Relaxed structures from a DFT study of a free-standing (111) film of 2 cation layers cut from monoclinic (P21/c) Hf0.5Zr0.5O2; Hf and Zr in alternate planes, with 4 × (O replaced by 2 F) on each face per 49 Å² cell

They can include metastable forms, forms that only their symmetry keeps from distorting, and reference structures, such as a clean host or a free molecule. Many lattices were held, and may come from another functional. Learned potentials proposed many of the starting structures, and made any amorphous part.

A film (16 F, 4 Hf, 8 O and 4 Zr atoms), relaxed in r2SCAN+rVV10:
32
Lattice="7.2949 0 0 -3.1298 6.7151 0 0 0 20.7" pbc="T T F"
F 1.684 2.152 7.003
F 4.605 0.683 7.06
F 3.929 4.604 7.174
F -0.965 5.973 7.64
F 1.517 5.018 7.854
F -1.027 2.893 8.198
F -0.072 0.623 8.272
Zr 1.916 1.153 8.615
Zr 5.233 0.958 8.848
O 3.627 2.267 8.83
Hf 3.21 4.254 8.88
Hf -0.143 4.543 8.932
O 1.4 3.225 9.522
F -2.154 4.68 9.496
O 0.193 6.558 9.724
O 2.816 5.991 10.015
O 5.577 1.879 10.702
O 1.191 0.911 10.757
O -0.17 4.402 11.011
F 3.493 3.43 11.104
Hf 6.575 0.351 11.745
Zr 1.389 2.984 11.68
F -2.456 5.454 11.732
Hf -0.469 6.416 11.713
Zr 5.45 3.417 12.122
F 4.542 0.069 12.27
O -0.227 2.264 12.612
F 2.477 1.457 12.779
F 1.953 4.323 12.91
F -0.743 5.119 13.261
F 3.64 6.556 13.568
F 4.546 2.951 13.697

A film (16 F, 4 Hf, 8 O and 4 Zr atoms), relaxed in r2SCAN+rVV10:
32
Lattice="7.2949 0 0 -3.1298 6.7151 0 0 0 20.7" pbc="T T F"
F 4.943 0.738 6.983
F 1.608 1.911 7.126
F 3.877 4.378 7.293
F -0.975 5.904 7.747
F -0.859 2.803 8.099
F 1.544 5.192 8.118
F 7.164 0.223 8.386
F 3.627 2.115 8.626
Zr 1.687 1.027 8.799
Zr 5.142 0.615 8.86
Hf -0.269 4.435 9.022
Hf 3.261 4.178 9.075
O 1.366 3.113 9.548
O 5.152 4.434 9.733
O 0.135 6.655 9.801
O 2.742 5.8 10.227
O 5.819 1.706 10.489
O 1.094 0.844 10.911
O 3.388 3.061 10.973
O -0.111 4.425 11.161
Zr 1.526 3.094 11.714
Zr 5.279 3.331 11.659
Hf 6.537 0.19 11.833
Hf -0.457 6.484 11.892
F -2.384 5.43 12.091
F 4.506 0.525 12.273
F -0.301 2.297 12.608
F 2.157 4.716 12.625
F 2.248 1.551 12.957
F 4.624 3.137 13.427
F -0.351 5.565 13.553
F 6.696 0.066 13.717

A film (16 F, 4 Hf, 8 O and 4 Zr atoms), relaxed in r2SCAN+rVV10:
32
Lattice="7.2949 0 0 -3.1298 6.7151 0 0 0 20.7" pbc="T T F"
F 4.874 0.769 6.991
F 1.697 1.972 7.112
F 3.862 4.469 7.257
F -0.996 5.887 7.74
F -0.773 2.814 8.038
F 1.543 5.18 8.087
F -0.106 0.277 8.331
F 3.654 2.147 8.675
Zr 1.723 1.036 8.761
Zr 5.163 0.599 8.862
Hf 3.279 4.2 9.027
Hf -0.254 4.428 9.005
O 1.426 3.128 9.574
O 5.154 4.332 9.722
O 0.156 6.644 9.768
O 2.816 5.808 10.197
O 5.737 1.716 10.447
O 1.149 0.846 10.854
F 3.423 2.958 11
O -0.091 4.452 11.119
Zr 5.418 3.335 11.736
Hf 6.59 0.266 11.848
Zr 1.372 2.996 11.761
Hf -0.427 6.464 11.865
F -2.368 5.439 12.017
F 4.543 0.43 12.274
O -0.318 2.268 12.528
F 2.168 4.543 12.612
F 2.305 1.486 12.941
F 4.496 3.144 13.376
F -0.378 5.443 13.481
F 3.575 6.662 13.709

A film (16 F, 4 Hf, 8 O and 4 Zr atoms), relaxed in r2SCAN+rVV10:
32
Lattice="7.2949 0 0 -3.1298 6.7151 0 0 0 22.1" pbc="T T F"
F 4.494 0.846 7
F 1.745 1.935 7.024
F 4.021 4.156 7.321
F -1.12 5.66 7.633
F 1.688 5.213 8.007
F 7.096 0.191 8.128
F -0.983 2.659 8.394
Zr 1.737 0.837 8.561
Zr 5.128 0.726 8.788
F 3.557 2.157 8.912
Hf 3.27 4.232 9.055
Hf -0.247 4.512 9.153
O 1.382 3.237 9.459
O 0.173 6.547 9.48
O 5.17 4.504 9.892
O 2.769 5.933 10.115
O 0.98 0.96 10.53
O 5.568 1.702 10.745
O 3.271 3.406 11.141
O -0.025 4.25 11.343
Zr 1.474 2.761 11.49
Hf 6.713 0.225 11.575
Zr 5.184 3.392 11.849
F 4.523 5.389 12.47
F 2.485 0.388 12.617
F -0.017 1.833 12.79
F 2.053 6.435 12.869
F 4.399 2.315 13.245
F 1.616 3.911 13.289
Hf 0.281 5.506 13.274
F -1.104 4.124 13.672
F 0.38 5.911 15.1
